Relaxed structures from a DFT study of N on S's site in free-standing monolayer WS2 (2H) under 2% biaxial tension

They can include metastable forms and reference structures, such as a clean host or a free molecule. Learned potentials proposed many of the starting structures, and made any amorphous part.

A slab (NS71W36, charge +2, net moment 1 μB), relaxed in r2SCAN+rVV10:
108
Lattice="19.4003 0 0 -9.7001 16.8011 0 0 0 19" pbc="T T F"
S 0.001 1.866 7.835
S 3.237 1.864 8.053
S 6.471 1.865 8.077
S 9.701 1.871 8.084
S 12.932 1.865 8.077
S 16.165 1.864 8.052
S -1.615 4.671 8.053
S 1.617 4.67 8.053
S 4.847 4.664 8.075
S 8.083 4.668 8.086
S 11.319 4.668 8.086
S 14.555 4.665 8.075
S -3.232 7.47 8.077
S 0.001 7.482 8.063
S 3.234 7.47 8.077
S 6.468 7.465 8.086
S 9.701 7.467 8.09
S 12.934 7.466 8.086
S -4.853 10.265 8.084
S -1.618 10.27 8.08
S 1.62 10.27 8.08
S 4.854 10.265 8.084
S 8.086 10.268 8.086
S 11.316 10.268 8.086
S -6.463 13.066 8.077
S -3.231 13.064 8.08
S 0.001 13.067 8.082
S 3.233 13.064 8.08
S 6.464 13.066 8.077
S 9.701 13.072 8.075
S -8.079 15.866 8.053
S -4.836 15.86 8.063
S -1.612 15.868 8.08
S 1.614 15.868 8.08
S 4.838 15.86 8.063
S 8.081 15.866 8.053
W 0.001 0.098 9.544
W -1.531 2.751 9.543
W 1.532 2.751 9.544
W 9.701 0.003 9.621
W 4.84 2.792 9.604
W 8.081 2.8 9.622
W 11.321 2.8 9.622
W 14.563 2.792 9.604
W -3.22 5.594 9.604
W 0.001 5.604 9.59
W 3.222 5.594 9.604
W 6.461 5.596 9.622
W 9.701 5.599 9.627
W 12.941 5.596 9.622
W -4.848 8.398 9.622
W -1.613 8.399 9.614
W 1.615 8.399 9.614
W 4.849 8.397 9.622
W 8.084 8.401 9.627
W 11.318 8.401 9.627
W -6.467 11.203 9.622
W -3.236 11.199 9.621
W 0.001 11.199 9.619
W 3.237 11.199 9.621
W 6.469 11.203 9.622
W 9.701 11.209 9.622
W -8.081 14.014 9.604
W -4.849 14.003 9.614
W -1.617 14.001 9.619
W 1.618 14.001 9.619
W 4.85 14.003 9.614
W 8.083 14.014 9.604
W -6.463 16.799 9.59
W -3.235 16.799 9.614
W 3.236 16.799 9.614
W 6.464 16.799 9.59
N 0 1.867 10.482
S 3.18 1.862 11.113
S 16.223 1.861 11.113
S -1.584 4.622 11.113
S 1.586 4.622 11.113
S 4.83 4.655 11.149
S 14.572 4.655 11.149
S 0.001 7.46 11.148
S 9.701 13.092 11.149
S -8.106 15.917 11.113
S -4.855 15.871 11.149
S 4.857 15.871 11.148
S 8.107 15.917 11.113
S 6.454 1.862 11.153
S 9.701 1.868 11.161
S 12.948 1.862 11.153
S 8.078 4.664 11.162
S 11.324 4.664 11.162
S -3.222 7.457 11.153
S 3.224 7.457 11.153
S 6.462 7.463 11.162
S 9.701 7.467 11.165
S 12.94 7.463 11.162
S -4.85 10.266 11.161
S -1.616 10.264 11.157
S 1.617 10.264 11.157
S 4.852 10.266 11.161
S 8.085 10.274 11.162
S 11.317 10.274 11.162
S -6.469 13.081 11.153
S -3.235 13.069 11.157
S 0.001 13.067 11.157
S 3.237 13.069 11.157
S 6.47 13.081 11.153
S -1.618 15.869 11.157
S 1.62 15.869 11.157

A slab (NS71W36, charge +1), relaxed in r2SCAN+rVV10:
108
Lattice="19.4003 0 0 -9.7001 16.8011 0 0 0 19" pbc="T T F"
S 0.001 1.867 7.833
S 3.236 1.867 8.053
S 6.473 1.865 8.078
S 9.701 1.868 8.081
S 12.93 1.865 8.078
S 16.166 1.867 8.053
S -1.616 4.669 8.053
S 1.618 4.669 8.053
S 4.852 4.668 8.076
S 8.085 4.668 8.084
S 11.317 4.668 8.084
S 14.55 4.668 8.075
S -3.233 7.473 8.078
S 0.001 7.483 8.063
S 3.235 7.473 8.078
S 6.469 7.468 8.084
S 9.701 7.468 8.087
S 12.934 7.468 8.084
S -4.85 10.268 8.081
S -1.616 10.274 8.076
S 1.618 10.273 8.076
S 4.851 10.268 8.081
S 8.085 10.267 8.084
S 11.318 10.267 8.084
S -6.461 13.065 8.078
S -3.228 13.065 8.076
S 0.001 13.068 8.077
S 3.23 13.065 8.076
S 6.463 13.065 8.078
S 9.701 13.067 8.075
S -8.081 15.867 8.053
S -4.836 15.861 8.063
S -1.611 15.866 8.076
S 1.613 15.866 8.076
S 4.838 15.861 8.063
S 8.083 15.867 8.053
W 0.001 0.104 9.542
W -1.526 2.749 9.542
W 1.528 2.749 9.542
W 3.237 -0.001 9.589
W 9.701 0 9.62
W 16.165 -0.001 9.589
W 4.84 2.793 9.603
W 8.084 2.8 9.622
W 11.319 2.8 9.622
W 14.562 2.794 9.603
W -3.221 5.595 9.603
W 0.001 5.604 9.589
W 3.222 5.595 9.603
W 6.462 5.597 9.621
W 9.701 5.6 9.627
W 12.941 5.598 9.621
W -4.847 8.401 9.622
W -1.613 8.403 9.613
W 1.615 8.403 9.613
W 4.85 8.401 9.622
W 8.083 8.402 9.627
W 11.319 8.402 9.627
W -6.465 11.203 9.622
W -3.232 11.202 9.62
W 0.001 11.203 9.619
W 3.234 11.202 9.62
W 6.467 11.203 9.622
W 9.701 11.209 9.621
W -8.081 14.015 9.603
W -4.846 14.003 9.613
W -1.614 14.001 9.619
W 1.616 14.001 9.619
W 4.848 14.003 9.613
W 8.083 14.015 9.603
W -3.232 16.798 9.613
W 3.234 16.798 9.613
N 0.001 1.868 10.493
S 3.177 1.866 11.111
S 16.225 1.865 11.111
S -1.585 4.619 11.111
S 1.587 4.619 11.111
S 4.834 4.658 11.148
S 14.568 4.658 11.148
S 0.001 7.461 11.147
S 9.701 13.088 11.148
S -8.109 15.919 11.111
S -4.855 15.872 11.147
S 4.857 15.872 11.147
S 8.111 15.919 11.111
S 6.456 1.863 11.152
S 9.701 1.866 11.163
S 12.946 1.863 11.152
S 8.08 4.665 11.165
S 11.323 4.665 11.165
S -3.223 7.46 11.152
S 3.225 7.46 11.152
S 6.463 7.465 11.165
S 9.701 7.468 11.167
S 12.939 7.465 11.165
S -4.847 10.269 11.163
S -1.614 10.268 11.16
S 1.616 10.268 11.16
S 4.849 10.269 11.163
S 8.084 10.273 11.165
S 11.318 10.274 11.165
S -6.468 13.081 11.152
S -3.232 13.07 11.16
S 0.001 13.068 11.161
S 3.234 13.07 11.16
S 6.47 13.081 11.152
S -1.617 15.867 11.16
S 1.619 15.867 11.16

A slab (NS71W36, net moment 1 μB), relaxed in r2SCAN+rVV10:
108
Lattice="19.4003 0 0 -9.7001 16.8011 0 0 0 19" pbc="T T F"
S 0.001 1.867 7.838
S 3.233 1.869 8.043
S 16.169 1.869 8.042
S -1.617 4.665 8.042
S 1.619 4.664 8.043
S -8.085 15.867 8.043
S 8.087 15.867 8.042
S 6.468 1.866 8.07
S 9.701 1.868 8.076
S 12.933 1.866 8.069
S 4.852 4.667 8.067
S 8.084 4.667 8.078
S 11.317 4.667 8.078
S 14.55 4.667 8.066
S -3.233 7.468 8.069
S 0.001 7.476 8.056
S 3.234 7.468 8.07
S 6.468 7.467 8.078
S 9.701 7.467 8.081
S 12.934 7.467 8.078
S -4.85 10.267 8.076
S -1.617 10.27 8.072
S 1.618 10.269 8.072
S 4.852 10.266 8.076
S 8.084 10.267 8.078
S 11.318 10.267 8.078
S -6.465 13.067 8.07
S -3.231 13.066 8.072
S 0.001 13.067 8.072
S 3.232 13.065 8.071
S 6.467 13.067 8.069
S 9.701 13.066 8.067
S -4.842 15.863 8.057
S -1.614 15.867 8.072
S 1.615 15.867 8.071
S 4.843 15.863 8.056
W 0.001 0.104 9.536
W -1.526 2.748 9.536
W 1.527 2.748 9.536
W 3.23 0.002 9.583
W 6.463 -0.001 9.609
W 9.701 0 9.615
W 12.938 -0.001 9.607
W 16.172 0.002 9.582
W 4.838 2.797 9.599
W 8.081 2.798 9.617
W 11.321 2.798 9.616
W 14.564 2.797 9.598
W -3.224 5.591 9.598
W 0.001 5.595 9.583
W 3.225 5.591 9.599
W 6.462 5.597 9.616
W 9.701 5.599 9.621
W 12.94 5.597 9.615
W -4.846 8.398 9.616
W -1.613 8.397 9.608
W 1.615 8.397 9.608
W 4.848 8.398 9.617
W 8.083 8.401 9.621
W 11.319 8.401 9.621
W -6.466 11.204 9.617
W -3.233 11.2 9.615
W 0.001 11.2 9.614
W 3.234 11.2 9.615
W 6.468 11.204 9.616
W 9.701 11.207 9.616
W -8.086 14.013 9.598
W -4.851 14.005 9.609
W -1.616 14.001 9.614
W 1.618 14.001 9.613
W 4.852 14.005 9.608
W 8.088 14.013 9.598
N 0 1.867 10.517
S 3.171 1.868 11.111
S 6.451 1.864 11.149
S 12.951 1.864 11.148
S 16.23 1.867 11.11
S -1.585 4.612 11.11
S 1.587 4.612 11.111
S 4.833 4.657 11.146
S 14.568 4.657 11.145
S -3.222 7.454 11.149
S 0.001 7.452 11.142
S 3.224 7.454 11.149
S -6.472 13.083 11.149
S 6.474 13.083 11.149
S 9.701 13.087 11.145
S -8.115 15.921 11.111
S -4.863 15.875 11.143
S 4.864 15.875 11.141
S 8.116 15.921 11.11
S 9.701 1.866 11.158
S 8.079 4.664 11.16
S 11.323 4.664 11.159
S 6.462 7.464 11.16
S 9.701 7.467 11.162
S 12.939 7.464 11.159
S -4.848 10.267 11.158
S -1.615 10.263 11.154
S 1.616 10.263 11.154
S 4.85 10.268 11.158
S 8.084 10.273 11.159
S 11.317 10.273 11.159
S -3.235 13.07 11.154
S 0.001 13.067 11.156
S 3.237 13.07 11.153
S -1.62 15.868 11.154
S 1.622 15.869 11.153

A slab (NS71W36, charge +1), relaxed in HSE06:
108
Lattice="19.3326 0 0 -9.6663 16.7425 0 0 0 19" pbc="T T F"
S 0 1.86 7.84
S 3.227 1.857 8.057
S 6.451 1.857 8.078
S 9.666 1.861 8.081
S 12.882 1.857 8.078
S 16.106 1.857 8.057
S -1.611 4.656 8.057
S 1.611 4.656 8.057
S 4.833 4.65 8.077
S 8.056 4.651 8.084
S 11.277 4.651 8.084
S 14.5 4.651 8.077
S -3.223 7.448 8.078
S 3.223 7.448 8.078
S 6.445 7.441 8.084
S 9.666 7.441 8.087
S 12.887 7.441 8.084
S 0 7.461 8.064
S -4.834 10.231 8.081
S -1.611 10.238 8.076
S 1.612 10.238 8.076
S 4.834 10.231 8.081
S 8.056 10.23 8.084
S 11.277 10.23 8.084
S -6.438 13.018 8.079
S -3.216 13.018 8.077
S 0 13.022 8.077
S 3.217 13.018 8.076
S 6.438 13.018 8.078
S 9.666 13.022 8.077
S -8.05 15.81 8.057
S -4.816 15.802 8.064
S -1.605 15.809 8.077
S 1.605 15.809 8.076
S 4.816 15.802 8.064
S 8.051 15.81 8.057
W 0 0.101 9.542
W -1.524 2.74 9.541
W 1.524 2.74 9.542
W 9.666 -0.001 9.617
W 4.824 2.782 9.601
W 8.055 2.789 9.618
W 11.278 2.789 9.618
W 14.509 2.782 9.601
W -3.21 5.577 9.601
W 0 5.59 9.588
W 3.21 5.577 9.601
W 6.438 5.577 9.618
W 9.666 5.58 9.623
W 12.895 5.577 9.618
W -4.832 8.372 9.618
W -1.608 8.376 9.61
W 1.609 8.376 9.61
W 4.832 8.372 9.618
W 8.054 8.372 9.623
W 11.278 8.372 9.623
W -6.443 11.162 9.618
W -3.222 11.162 9.617
W 0 11.164 9.615
W 3.222 11.162 9.617
W 6.443 11.162 9.618
W 9.666 11.169 9.618
W -8.052 13.964 9.601
W -4.828 13.952 9.61
W -1.609 13.951 9.615
W 1.609 13.951 9.615
W 4.828 13.952 9.61
W 8.052 13.964 9.601
W -6.436 16.738 9.588
W -3.219 16.738 9.61
W 3.22 16.738 9.61
W 6.437 16.738 9.588
N 0 1.86 10.476
S 3.172 1.855 11.104
S 6.435 1.855 11.145
S 12.898 1.855 11.144
S 16.161 1.855 11.104
S -1.581 4.609 11.104
S 1.582 4.61 11.103
S 4.816 4.641 11.141
S 14.517 4.641 11.141
S -3.213 7.435 11.145
S 0 7.441 11.141
S 3.213 7.436 11.144
S -6.444 13.032 11.145
S 6.444 13.032 11.144
S 9.666 13.042 11.141
S -4.833 15.812 11.141
S 4.834 15.813 11.141
S -8.076 15.858 11.104
S 8.076 15.858 11.103
S 9.667 1.859 11.156
S 8.051 4.648 11.157
S 11.282 4.648 11.157
S 6.44 7.438 11.157
S 9.666 7.441 11.16
S 12.893 7.438 11.157
S -4.832 10.232 11.156
S -1.61 10.233 11.152
S 1.61 10.233 11.152
S 4.832 10.232 11.156
S 8.055 10.237 11.157
S 11.277 10.236 11.157
S -3.22 13.022 11.152
S 0 13.022 11.154
S 3.221 13.022 11.152
S -1.61 15.811 11.152
S 1.611 15.811 11.152

A slab (NS71W36, net moment 1 μB), relaxed in HSE06:
108
Lattice="19.3326 0 0 -9.6663 16.7425 0 0 0 19" pbc="T T F"
S 0.001 1.86 7.846
S 3.222 1.862 8.043
S 16.111 1.861 8.042
S 1.612 4.65 8.043
S -1.612 4.65 8.042
S -8.056 15.812 8.043
S 8.057 15.811 8.043
S 6.446 1.86 8.07
S 9.666 1.862 8.076
S 12.888 1.86 8.069
S 4.834 4.651 8.067
S 8.056 4.651 8.078
S 11.277 4.651 8.078
S 14.499 4.651 8.066
S -3.222 7.442 8.069
S 3.223 7.442 8.069
S 6.445 7.441 8.078
S 9.666 7.441 8.081
S 12.888 7.441 8.078
S 0 7.452 8.056
S -4.834 10.231 8.076
S -1.612 10.234 8.071
S 1.612 10.234 8.071
S 4.835 10.231 8.075
S 8.056 10.231 8.078
S 11.277 10.231 8.078
S -6.443 13.021 8.07
S -3.22 13.02 8.072
S 0 13.022 8.072
S 3.22 13.02 8.071
S 6.444 13.021 8.069
S 9.667 13.021 8.066
S -4.824 15.807 8.057
S -1.609 15.812 8.072
S 1.608 15.812 8.071
S 4.824 15.807 8.055
W 0 0.098 9.533
W -1.526 2.741 9.531
W 1.525 2.741 9.534
W 3.22 0.002 9.579
W 6.441 -0.001 9.604
W 9.666 0 9.61
W 12.892 -0.001 9.602
W 16.113 0.001 9.577
W 4.821 2.787 9.594
W 8.052 2.789 9.612
W 11.281 2.789 9.611
W 14.513 2.787 9.593
W -3.213 5.571 9.593
W 0 5.578 9.578
W 3.213 5.572 9.594
W 6.439 5.578 9.612
W 9.666 5.58 9.617
W 12.894 5.578 9.611
W -4.83 8.369 9.612
W -1.609 8.369 9.603
W 1.609 8.369 9.603
W 4.831 8.369 9.612
W 8.055 8.372 9.617
W 11.278 8.372 9.617
W -6.444 11.165 9.612
W -3.222 11.161 9.61
W 0 11.162 9.609
W 3.223 11.161 9.61
W 6.445 11.165 9.612
W 9.666 11.168 9.612
W -8.059 13.964 9.594
W -4.834 13.955 9.604
W -1.611 13.952 9.609
W 1.611 13.952 9.608
W 4.834 13.955 9.602
W 8.059 13.964 9.593
N 0 1.86 10.504
S 3.164 1.859 11.103
S 6.429 1.858 11.14
S 9.667 1.859 11.148
S 12.905 1.858 11.139
S 16.17 1.859 11.101
S -1.58 4.599 11.102
S 1.581 4.601 11.102
S 4.816 4.641 11.137
S 14.517 4.64 11.136
S -3.212 7.428 11.139
S 0 7.428 11.133
S 3.212 7.429 11.14
S -4.832 10.232 11.149
S -1.61 10.228 11.144
S 1.61 10.228 11.144
S 4.832 10.232 11.148
S -6.45 13.037 11.14
S -3.225 13.024 11.145
S 0 13.022 11.146
S 3.225 13.025 11.144
S 6.45 13.037 11.139
S 9.666 13.042 11.137
S -4.845 15.819 11.133
S -1.614 15.813 11.145
S 1.615 15.813 11.144
S 4.845 15.819 11.132
S -8.084 15.864 11.102
S 8.083 15.864 11.101
S 8.05 4.648 11.15
S 11.283 4.648 11.15
S 6.439 7.438 11.15
S 9.666 7.441 11.154
S 12.894 7.438 11.15
S 8.055 10.237 11.15
S 11.277 10.237 11.151

A slab (NS71W36, charge -1), relaxed in r2SCAN+rVV10:
108
Lattice="19.4003 0 0 -9.7001 16.8011 0 0 0 19" pbc="T T F"
S 0 1.867 7.837
S 3.225 1.876 8.04
S 16.176 1.876 8.039
S -1.62 4.655 8.04
S 1.621 4.654 8.04
S -8.096 15.871 8.039
S 8.097 15.87 8.039
S 6.463 1.868 8.069
S 9.701 1.867 8.079
S 12.938 1.868 8.069
S 4.855 4.669 8.065
S 8.085 4.666 8.08
S 11.317 4.666 8.08
S 14.547 4.669 8.064
S -3.232 7.463 8.069
S 0.001 7.465 8.058
S 3.233 7.463 8.069
S 6.467 7.468 8.08
S 9.701 7.467 8.083
S 12.935 7.468 8.08
S -4.85 10.267 8.078
S -1.616 10.266 8.075
S 1.618 10.266 8.075
S 4.851 10.267 8.078
S 8.083 10.267 8.08
S 11.319 10.267 8.08
S -6.469 13.07 8.069
S -3.234 13.068 8.075
S 0.001 13.067 8.077
S 3.235 13.068 8.075
S 6.471 13.07 8.069
S 9.701 13.063 8.064
S -4.851 15.869 8.058
S -1.617 15.868 8.076
S 1.618 15.868 8.075
S 4.852 15.868 8.058
W 0 0.119 9.535
W -1.513 2.741 9.535
W 1.514 2.741 9.535
W 3.218 0.009 9.582
W 6.457 0.002 9.61
W 9.701 0 9.617
W 12.944 0.002 9.609
W 16.183 0.009 9.582
W 4.836 2.804 9.599
W 8.078 2.797 9.618
W 11.323 2.797 9.618
W 14.566 2.804 9.599
W 0.001 5.582 9.582
W 3.231 5.585 9.599
W 6.463 5.598 9.617
W 9.701 5.598 9.623
W 12.938 5.598 9.617
W 16.171 5.585 9.599
W -4.844 8.397 9.618
W -1.613 8.391 9.61
W 1.614 8.391 9.61
W 4.845 8.397 9.618
W 8.083 8.401 9.623
W 11.319 8.401 9.622
W -6.466 11.207 9.618
W -3.233 11.2 9.617
W 0.001 11.199 9.616
W 3.234 11.2 9.617
W 6.468 11.207 9.618
W 9.701 11.205 9.616
W -4.856 14.008 9.61
W -1.618 14.002 9.617
W 1.619 14.002 9.616
W 4.858 14.008 9.609
W 8.095 14.011 9.598
W 11.306 14.011 9.598
N 0 1.867 10.564
S 3.16 1.875 11.115
S 16.242 1.875 11.115
S -1.586 4.598 11.115
S 1.588 4.598 11.115
S 4.835 4.658 11.148
S 14.567 4.658 11.147
S 0.001 7.438 11.142
S 9.701 13.085 11.147
S -8.128 15.927 11.115
S -4.875 15.882 11.142
S 4.876 15.882 11.142
S 8.129 15.927 11.115
S 6.444 1.867 11.152
S 9.701 1.865 11.159
S 12.957 1.867 11.151
S 8.079 4.663 11.16
S 11.323 4.663 11.16
S -3.222 7.447 11.151
S 3.223 7.447 11.152
S 6.462 7.464 11.16
S 9.701 7.467 11.163
S 12.94 7.464 11.16
S -4.849 10.268 11.158
S -1.615 10.259 11.155
S 1.616 10.259 11.155
S 4.85 10.268 11.159
S 8.084 10.274 11.16
S 11.318 10.274 11.16
S -6.478 13.087 11.151
S -3.24 13.072 11.155
S 0.001 13.067 11.157
S 3.241 13.073 11.154
S 6.48 13.087 11.151
S -1.624 15.871 11.155
S 1.625 15.871 11.155

A slab (NS71W36, charge -1), relaxed in HSE06:
108
Lattice="19.3326 0 0 -9.6663 16.7425 0 0 0 19" pbc="T T F"
S 0 1.86 7.844
S 3.212 1.871 8.042
S 16.12 1.869 8.042
S -1.614 4.638 8.042
S 1.614 4.637 8.043
S -8.068 15.816 8.042
S 8.069 15.816 8.042
S 6.44 1.862 8.071
S 9.667 1.861 8.08
S 12.893 1.862 8.071
S 8.056 4.65 8.082
S 11.277 4.65 8.082
S 4.838 4.654 8.066
S 14.495 4.653 8.066
S -3.221 7.436 8.071
S 0 7.439 8.06
S 3.222 7.437 8.071
S 6.444 7.442 8.082
S 9.667 7.441 8.085
S 12.889 7.442 8.082
S -4.834 10.231 8.08
S -1.611 10.23 8.077
S 1.612 10.23 8.077
S 4.834 10.231 8.08
S 8.054 10.231 8.082
S 11.278 10.231 8.082
S -6.448 13.024 8.071
S -3.224 13.022 8.077
S 0 13.022 8.078
S 3.224 13.022 8.077
S 6.448 13.025 8.071
S 9.666 13.016 8.066
S -4.835 15.813 8.06
S -1.612 15.814 8.077
S 1.612 15.813 8.077
S 4.834 15.813 8.06
W 0.001 0.117 9.534
W -1.51 2.732 9.532
W 1.509 2.731 9.535
W 3.207 0.009 9.579
W 6.434 0.003 9.606
W 9.666 0.001 9.614
W 12.898 0.002 9.607
W 16.125 0.008 9.579
W 4.819 2.796 9.595
W 8.05 2.787 9.615
W 11.283 2.788 9.615
W 14.514 2.795 9.596
W 0 5.564 9.579
W 3.22 5.566 9.596
W 6.441 5.579 9.614
W 9.667 5.579 9.62
W 12.892 5.578 9.614
W 16.114 5.565 9.596
W -4.828 8.367 9.615
W -1.608 8.361 9.607
W 1.608 8.361 9.607
W 4.828 8.368 9.615
W 8.054 8.372 9.62
W 11.279 8.372 9.62
W -6.445 11.168 9.615
W -3.223 11.161 9.614
W 0 11.159 9.613
W 3.223 11.161 9.614
W 6.445 11.168 9.615
W 9.666 11.166 9.614
W -4.84 13.96 9.606
W -1.613 13.953 9.613
W 1.613 13.953 9.613
W 4.84 13.96 9.607
W 8.067 13.961 9.596
W 11.265 13.962 9.595
N 0 1.86 10.557
S 3.149 1.869 11.108
S 6.421 1.862 11.143
S 12.912 1.861 11.143
S 16.184 1.869 11.108
S -1.582 4.583 11.108
S 1.583 4.583 11.108
S 4.819 4.642 11.14
S 14.515 4.642 11.14
S -3.211 7.42 11.144
S 0 7.413 11.134
S 3.212 7.421 11.143
S -1.61 10.223 11.147
S 1.61 10.223 11.147
S -6.456 13.041 11.143
S -3.229 13.027 11.147
S 0 13.022 11.15
S 3.229 13.027 11.147
S 6.457 13.041 11.144
S 9.666 13.039 11.14
S -4.858 15.827 11.134
S -1.62 15.816 11.146
S 1.619 15.816 11.147
S 4.858 15.826 11.134
S -8.099 15.871 11.108
S 8.1 15.871 11.108
S 9.666 1.859 11.151
S 8.05 4.647 11.152
S 11.283 4.647 11.153
S 6.439 7.439 11.153
S 9.667 7.441 11.156
S 12.895 7.438 11.153
S -4.832 10.232 11.151
S 4.833 10.232 11.151
S 8.055 10.238 11.153
S 11.278 10.238 11.153

A slab (NS71W36, charge -2, net moment 1 μB), relaxed in r2SCAN+rVV10:
108
Lattice="19.4003 0 0 -9.7001 16.8011 0 0 0 19" pbc="T T F"
S 0.001 1.867 7.836
S 3.224 1.877 8.043
S 16.177 1.875 8.042
S -1.621 4.655 8.041
S 1.622 4.654 8.043
S -8.095 15.869 8.041
S 8.097 15.87 8.042
S 6.463 1.868 8.074
S 9.702 1.868 8.084
S 12.938 1.869 8.073
S 4.855 4.669 8.07
S 8.084 4.666 8.086
S 11.317 4.665 8.086
S 14.547 4.669 8.069
S -3.232 7.462 8.074
S 0.001 7.465 8.062
S 3.233 7.462 8.074
S 6.467 7.467 8.086
S 9.701 7.467 8.09
S 12.934 7.468 8.085
S -4.85 10.267 8.084
S -1.617 10.266 8.081
S 1.618 10.265 8.081
S 4.852 10.268 8.084
S 8.083 10.267 8.086
S 11.319 10.266 8.085
S -6.47 13.07 8.074
S -3.234 13.067 8.08
S 0.002 13.068 8.082
S 3.235 13.068 8.081
S 6.471 13.069 8.073
S 9.701 13.063 8.069
S -4.851 15.869 8.062
S -1.618 15.869 8.081
S 1.619 15.868 8.081
S 4.853 15.869 8.063
W 0.001 0.12 9.534
W -1.512 2.74 9.534
W 1.512 2.74 9.534
W 3.216 0.009 9.582
W 6.456 0.003 9.612
W 9.701 0 9.62
W 12.945 0.004 9.612
W 16.186 0.01 9.582
W 4.835 2.804 9.601
W 8.078 2.796 9.621
W 11.325 2.796 9.621
W 14.566 2.803 9.601
W 0 5.581 9.582
W 3.229 5.585 9.601
W 6.462 5.597 9.62
W 9.701 5.599 9.626
W 12.939 5.598 9.619
W 16.173 5.585 9.6
W -4.844 8.396 9.621
W -1.612 8.39 9.611
W 1.614 8.389 9.612
W 4.844 8.397 9.621
W 8.083 8.401 9.626
W 11.319 8.401 9.626
W -6.468 11.208 9.621
W -3.233 11.201 9.62
W 0.001 11.199 9.619
W 3.235 11.201 9.62
W 6.468 11.208 9.621
W 9.701 11.206 9.619
W -4.857 14.009 9.611
W -1.618 14.002 9.619
W 1.62 14.002 9.619
W 4.859 14.008 9.612
W 8.094 14.012 9.6
W 11.307 14.012 9.6
N 0 1.866 10.564
S 3.158 1.876 11.114
S 16.244 1.876 11.114
S -1.587 4.597 11.113
S 1.588 4.596 11.113
S 4.834 4.657 11.147
S 14.569 4.657 11.146
S 0.001 7.437 11.141
S 9.701 13.087 11.146
S -8.129 15.928 11.113
S -4.876 15.883 11.14
S 4.878 15.883 11.14
S 8.13 15.928 11.114
S 6.443 1.867 11.151
S 9.702 1.866 11.159
S 12.958 1.867 11.152
S 8.078 4.663 11.16
S 11.324 4.662 11.16
S -3.221 7.445 11.151
S 3.222 7.446 11.151
S 6.461 7.464 11.16
S 9.701 7.467 11.164
S 12.94 7.464 11.161
S -4.848 10.268 11.158
S -1.616 10.258 11.154
S 1.617 10.257 11.154
S 4.851 10.269 11.159
S 8.083 10.274 11.16
S 11.318 10.273 11.161
S -6.479 13.088 11.151
S -3.24 13.072 11.154
S 0.001 13.068 11.157
S 3.241 13.073 11.154
S 6.48 13.087 11.152
S -1.625 15.872 11.154
S 1.627 15.871 11.154

A slab (NS71W36, charge +1), relaxed in rev-vdW-DF2:
108
Lattice="19.4202 0 0 -9.7101 16.8184 0 0 0 19" pbc="T T F"
S 0 1.869 7.825
S 3.24 1.868 8.041
S 16.181 1.868 8.04
S -1.619 4.675 8.04
S 1.619 4.674 8.041
S 0 7.491 8.048
S -8.09 15.882 8.041
S -4.841 15.876 8.048
S 4.841 15.876 8.048
S 8.09 15.882 8.041
S 6.479 1.866 8.063
S 9.71 1.869 8.065
S 12.941 1.866 8.063
S 4.857 4.673 8.061
S 8.093 4.673 8.068
S 11.327 4.673 8.068
S 14.563 4.673 8.061
S -3.237 7.481 8.063
S 3.237 7.481 8.063
S 6.475 7.475 8.068
S 9.71 7.475 8.071
S 12.945 7.475 8.068
S -4.856 10.278 8.065
S -1.619 10.284 8.06
S 1.619 10.284 8.06
S 4.856 10.277 8.065
S 8.092 10.277 8.068
S 11.328 10.277 8.068
S -6.468 13.077 8.063
S -3.232 13.078 8.06
S 0 13.081 8.061
S 3.232 13.078 8.06
S 6.468 13.077 8.063
S 9.71 13.079 8.061
S -1.613 15.882 8.06
S 1.613 15.882 8.06
W 0 0.098 9.543
W -1.534 2.754 9.543
W 1.533 2.754 9.543
W 9.71 -0.001 9.616
W 4.846 2.796 9.601
W 8.092 2.802 9.618
W 11.329 2.802 9.618
W 14.575 2.796 9.601
W -3.226 5.601 9.601
W 0 5.611 9.588
W 3.226 5.601 9.601
W 6.468 5.603 9.618
W 9.71 5.605 9.623
W 12.952 5.603 9.618
W -4.854 8.409 9.618
W -1.616 8.412 9.61
W 1.616 8.412 9.61
W 4.854 8.409 9.618
W 8.091 8.41 9.623
W 11.329 8.41 9.623
W -6.473 11.213 9.618
W -3.236 11.213 9.616
W 0 11.214 9.615
W 3.236 11.212 9.616
W 6.473 11.213 9.618
W 9.71 11.218 9.618
W -8.09 14.027 9.601
W -4.851 14.016 9.61
W -1.617 14.014 9.615
W 1.617 14.014 9.615
W 4.851 14.016 9.61
W 8.09 14.027 9.601
W -6.469 16.816 9.588
W -3.236 16.815 9.61
W 3.235 16.815 9.61
W 6.469 16.816 9.588
N 0 1.869 10.492
S 3.184 1.867 11.121
S 16.236 1.866 11.122
S -1.59 4.628 11.121
S 1.59 4.627 11.121
S -8.116 15.93 11.121
S 8.116 15.93 11.121
S 6.464 1.864 11.161
S 9.71 1.867 11.172
S 12.957 1.864 11.161
S 4.84 4.663 11.157
S 8.088 4.669 11.173
S 11.332 4.669 11.173
S 14.58 4.663 11.157
S -3.228 7.468 11.161
S 0 7.471 11.157
S 3.228 7.469 11.161
S 6.469 7.472 11.173
S 9.71 7.475 11.175
S 12.951 7.473 11.173
S -4.854 10.279 11.172
S -1.617 10.278 11.168
S 1.617 10.278 11.168
S 4.854 10.279 11.172
S 8.092 10.283 11.173
S 11.328 10.283 11.173
S -6.474 13.092 11.161
S -3.236 13.082 11.168
S 0 13.081 11.169
S 3.236 13.082 11.168
S 6.474 13.092 11.161
S 9.71 13.099 11.157
S -4.859 15.886 11.157
S -1.619 15.883 11.168
S 1.619 15.883 11.168
S 4.859 15.886 11.157
